Relaxed structures from a DFT study of cyclo[BBB] adsorbed on Ir(211)

They can include metastable forms and reference structures, such as a clean host or a free molecule. Learned potentials proposed many of the starting structures, and made any amorphous part.

A slab (B3Ir72), relaxed in rev-vdW-DF2 with the first 36 atoms held:
75
Lattice="10.5678 0 0 -2.1136 10.3543 0 0 0 22.5" pbc="T T F"
Ir 9.511 0.863 6
Ir 7.397 2.589 6
Ir 5.284 4.314 6
Ir 3.17 6.04 6
Ir 1.057 7.766 6
Ir -1.057 9.492 6
Ir 3.523 0 6.788
Ir 1.409 1.726 6.788
Ir -0.705 3.451 6.788
Ir 7.75 5.177 6.788
Ir 5.636 6.903 6.788
Ir 3.523 8.629 6.788
Ir 5.988 0.863 7.575
Ir 3.875 2.589 7.575
Ir 1.761 4.314 7.575
Ir -0.352 6.04 7.575
Ir 8.102 7.766 7.575
Ir 5.988 9.492 7.575
Ir 0 0 8.363
Ir 8.454 1.726 8.363
Ir 6.341 3.451 8.363
Ir 4.227 5.177 8.363
Ir 2.114 6.903 8.363
Ir 0 8.629 8.363
Ir 2.466 0.863 9.151
Ir 0.352 2.589 9.151
Ir 8.806 4.314 9.151
Ir 6.693 6.04 9.151
Ir 4.579 7.766 9.151
Ir 2.466 9.492 9.151
Ir 7.045 0 9.938
Ir 4.932 1.726 9.938
Ir 2.818 3.451 9.938
Ir 0.705 5.177 9.938
Ir -1.409 6.903 9.938
Ir 7.045 8.629 9.938
Ir 9.504 0.852 10.706
Ir 7.394 2.584 10.697
Ir 5.27 4.293 10.707
Ir 3.163 6.024 10.713
Ir 1.046 7.752 10.731
Ir -1.072 9.476 10.713
Ir 1.384 1.709 11.454
Ir 9.839 3.424 11.458
Ir 7.728 5.153 11.461
Ir 5.613 6.875 11.451
Ir 3.51 8.607 11.456
Ir 1.392 10.321 11.472
Ir 6.003 0.875 12.239
Ir 3.866 2.597 12.247
Ir -0.356 6.038 12.249
Ir 5.992 9.497 12.244
Ir 1.747 4.33 12.268
Ir 8.115 7.769 12.257
Ir 8.449 1.708 13.15
Ir 6.345 3.44 13.144
Ir 4.217 5.14 13.109
Ir 8.453 10.343 13.141
Ir 2.117 6.863 13.155
Ir -0.01 8.639 13.252
Ir 2.427 0.894 13.796
Ir 0.32 2.525 13.773
Ir 8.766 4.266 13.774
Ir 6.614 5.974 13.774
Ir 4.685 7.736 13.87
Ir 2.468 9.631 13.879
Ir 4.879 1.757 14.506
Ir 2.732 3.395 14.502
Ir 0.607 5.085 14.549
Ir 9.019 6.774 14.529
Ir 7.041 8.551 14.504
Ir 4.934 10.343 14.503
B 3.004 7.867 14.879
B 1.346 8.195 14.934
B 0.286 7.016 15.297

A slab (B3Ir72), relaxed in rev-vdW-DF2 with the first 36 atoms held:
75
Lattice="10.5678 0 0 -2.1136 10.3543 0 0 0 22.5" pbc="T T F"
Ir 9.511 0.863 6
Ir 7.397 2.589 6
Ir 5.284 4.314 6
Ir 3.17 6.04 6
Ir 1.057 7.766 6
Ir -1.057 9.492 6
Ir 3.523 0 6.788
Ir 1.409 1.726 6.788
Ir -0.705 3.451 6.788
Ir 7.75 5.177 6.788
Ir 5.636 6.903 6.788
Ir 3.523 8.629 6.788
Ir 5.988 0.863 7.575
Ir 3.875 2.589 7.575
Ir 1.761 4.314 7.575
Ir -0.352 6.04 7.575
Ir 8.102 7.766 7.575
Ir 5.988 9.492 7.575
Ir 0 0 8.363
Ir 8.454 1.726 8.363
Ir 6.341 3.451 8.363
Ir 4.227 5.177 8.363
Ir 2.114 6.903 8.363
Ir 0 8.629 8.363
Ir 2.466 0.863 9.151
Ir 0.352 2.589 9.151
Ir 8.806 4.314 9.151
Ir 6.693 6.04 9.151
Ir 4.579 7.766 9.151
Ir 2.466 9.492 9.151
Ir 7.045 0 9.938
Ir 4.932 1.726 9.938
Ir 2.818 3.451 9.938
Ir 0.705 5.177 9.938
Ir -1.409 6.903 9.938
Ir 7.045 8.629 9.938
Ir 9.497 0.839 10.732
Ir 7.387 2.571 10.721
Ir 5.268 4.294 10.715
Ir 3.172 6.039 10.688
Ir 1.048 7.746 10.703
Ir -1.068 9.467 10.701
Ir 1.391 10.33 11.449
Ir 1.381 1.704 11.466
Ir 9.846 3.414 11.477
Ir 7.729 5.157 11.457
Ir 5.612 6.879 11.465
Ir 3.506 8.609 11.46
Ir 1.793 4.35 12.222
Ir 6.005 0.868 12.261
Ir 3.876 2.592 12.251
Ir -0.348 6.043 12.251
Ir 8.092 7.768 12.261
Ir 5.975 9.48 12.254
Ir 6.35 3.435 13.129
Ir 4.232 5.172 13.14
Ir 2.104 6.888 13.135
Ir -0.012 8.609 13.1
Ir 0.094 0.008 13.173
Ir 8.447 1.724 13.299
Ir 2.527 0.863 13.794
Ir 8.773 4.348 13.794
Ir 6.67 5.995 13.775
Ir 4.519 7.72 13.78
Ir 2.377 9.437 13.763
Ir 0.405 2.676 13.862
Ir 4.888 1.646 14.502
Ir 2.809 3.409 14.497
Ir 0.651 5.164 14.5
Ir 9.102 6.831 14.5
Ir 4.736 10.24 14.547
Ir 6.976 8.534 14.589
B 9.933 1.31 14.862
B 8.647 0.271 15.25
B 8.134 10.02 15.206

A slab (B3Ir72), relaxed in rev-vdW-DF2 with the first 36 atoms held:
75
Lattice="10.5678 0 0 -2.1136 10.3543 0 0 0 22.5" pbc="T T F"
Ir 9.511 0.863 6
Ir 7.397 2.589 6
Ir 5.284 4.314 6
Ir 3.17 6.04 6
Ir 1.057 7.766 6
Ir -1.057 9.492 6
Ir 3.523 0 6.788
Ir 1.409 1.726 6.788
Ir -0.705 3.451 6.788
Ir 7.75 5.177 6.788
Ir 5.636 6.903 6.788
Ir 3.523 8.629 6.788
Ir 5.988 0.863 7.575
Ir 3.875 2.589 7.575
Ir 1.761 4.314 7.575
Ir -0.352 6.04 7.575
Ir 8.102 7.766 7.575
Ir 5.988 9.492 7.575
Ir 0 0 8.363
Ir 8.454 1.726 8.363
Ir 6.341 3.451 8.363
Ir 4.227 5.177 8.363
Ir 2.114 6.903 8.363
Ir 0 8.629 8.363
Ir 2.466 0.863 9.151
Ir 0.352 2.589 9.151
Ir 8.806 4.314 9.151
Ir 6.693 6.04 9.151
Ir 4.579 7.766 9.151
Ir 2.466 9.492 9.151
Ir 7.045 0 9.938
Ir 4.932 1.726 9.938
Ir 2.818 3.451 9.938
Ir 0.705 5.177 9.938
Ir -1.409 6.903 9.938
Ir 7.045 8.629 9.938
Ir 9.502 0.854 10.706
Ir 7.386 2.57 10.713
Ir 5.273 4.301 10.731
Ir 3.157 6.03 10.713
Ir 1.039 7.748 10.707
Ir -1.06 9.487 10.697
Ir 1.388 1.697 11.458
Ir 9.852 3.424 11.454
Ir 7.721 5.154 11.472
Ir 5.618 6.886 11.456
Ir 3.501 8.6 11.451
Ir 1.39 10.329 11.461
Ir 3.874 2.585 12.249
Ir -0.341 6.034 12.248
Ir 8.112 7.782 12.239
Ir 5.993 9.496 12.245
Ir 5.989 0.877 12.257
Ir 1.78 4.304 12.268
Ir 8.444 1.723 13.14
Ir 2.08 6.887 13.11
Ir -0.011 8.631 13.144
Ir 4.189 5.172 13.155
Ir 8.439 10.346 13.15
Ir 6.355 3.444 13.252
Ir 2.428 0.814 13.774
Ir 0.297 2.545 13.773
Ir 8.846 4.283 13.796
Ir 2.418 9.402 13.774
Ir 6.83 6.071 13.879
Ir 4.53 7.863 13.87
Ir 4.834 1.565 14.53
Ir 2.747 3.338 14.55
Ir 0.667 5.083 14.502
Ir -1.367 6.858 14.506
Ir 7.034 8.629 14.503
Ir 4.857 10.335 14.504
B 5.648 4.683 14.933
B 4.994 6.242 14.879
B 4.702 3.411 15.299

A slab (B3Ir72), relaxed in rev-vdW-DF2 with the first 36 atoms held:
75
Lattice="10.5678 0 0 -2.1136 10.3543 0 0 0 22.5" pbc="T T F"
Ir 9.511 0.863 6
Ir 7.397 2.589 6
Ir 5.284 4.314 6
Ir 3.17 6.04 6
Ir 1.057 7.766 6
Ir -1.057 9.492 6
Ir 3.523 0 6.788
Ir 1.409 1.726 6.788
Ir -0.705 3.451 6.788
Ir 7.75 5.177 6.788
Ir 5.636 6.903 6.788
Ir 3.523 8.629 6.788
Ir 5.988 0.863 7.575
Ir 3.875 2.589 7.575
Ir 1.761 4.314 7.575
Ir -0.352 6.04 7.575
Ir 8.102 7.766 7.575
Ir 5.988 9.492 7.575
Ir 0 0 8.363
Ir 8.454 1.726 8.363
Ir 6.341 3.451 8.363
Ir 4.227 5.177 8.363
Ir 2.114 6.903 8.363
Ir 0 8.629 8.363
Ir 2.466 0.863 9.151
Ir 0.352 2.589 9.151
Ir 8.806 4.314 9.151
Ir 6.693 6.04 9.151
Ir 4.579 7.766 9.151
Ir 2.466 9.492 9.151
Ir 7.045 0 9.938
Ir 4.932 1.726 9.938
Ir 2.818 3.451 9.938
Ir 0.705 5.177 9.938
Ir -1.409 6.903 9.938
Ir 7.045 8.629 9.938
Ir 9.5 0.849 10.713
Ir 7.406 2.599 10.69
Ir 5.273 4.301 10.713
Ir 3.169 6.017 10.704
Ir 1.042 7.748 10.708
Ir -1.079 9.486 10.704
Ir 1.4 1.694 11.482
Ir 9.846 3.417 11.466
Ir 7.719 5.153 11.466
Ir 5.607 6.888 11.482
Ir 3.511 8.613 11.465
Ir 1.396 10.34 11.465
Ir 6.032 0.917 12.216
Ir -0.37 6.018 12.233
Ir 3.873 2.585 12.251
Ir 1.755 4.303 12.266
Ir 8.092 7.757 12.266
Ir 5.986 9.489 12.251
Ir 4.221 5.145 13.131
Ir 2.091 6.857 13.093
Ir -0.041 8.596 13.092
Ir 8.423 10.342 13.131
Ir 8.459 1.734 13.157
Ir 6.348 3.458 13.157
Ir 0.349 2.529 13.788
Ir 8.795 4.301 13.793
Ir 6.635 6.025 13.787
Ir 2.566 9.613 13.825
Ir 2.444 0.8 13.945
Ir 4.523 7.732 13.943
Ir 4.924 1.752 14.512
Ir 2.751 3.367 14.504
Ir 0.638 5.115 14.543
Ir 9.112 6.825 14.542
Ir 6.976 8.545 14.504
Ir 4.959 10.352 14.512
B 0.664 7.288 14.884
B 2.375 7.879 14.891
B 0.9 9.087 14.889
